Relaxed crystal structures

Cd3PI3 (Pm), relaxed in r2SCAN+rVV10:
{"group": "Pm", "cell": {"a": 7.293, "b": 4.439, "c": 7.65, "beta": 90.42}, "sites": [["Cd", "1a", 0, 0, 0], ["Cd", "1a", 0.4633, 0, 0.746], ["Cd", "1b", 0.038, 0.5, 0.5839], ["P", "1a", 0.1264, 0, 0.7016], ["I", "1a", 0.6256, 0, 0.0806], ["I", "1b", 0.1458, 0.5, 0.2087], ["I", "1b", 0.6291, 0.5, 0.5517]]}
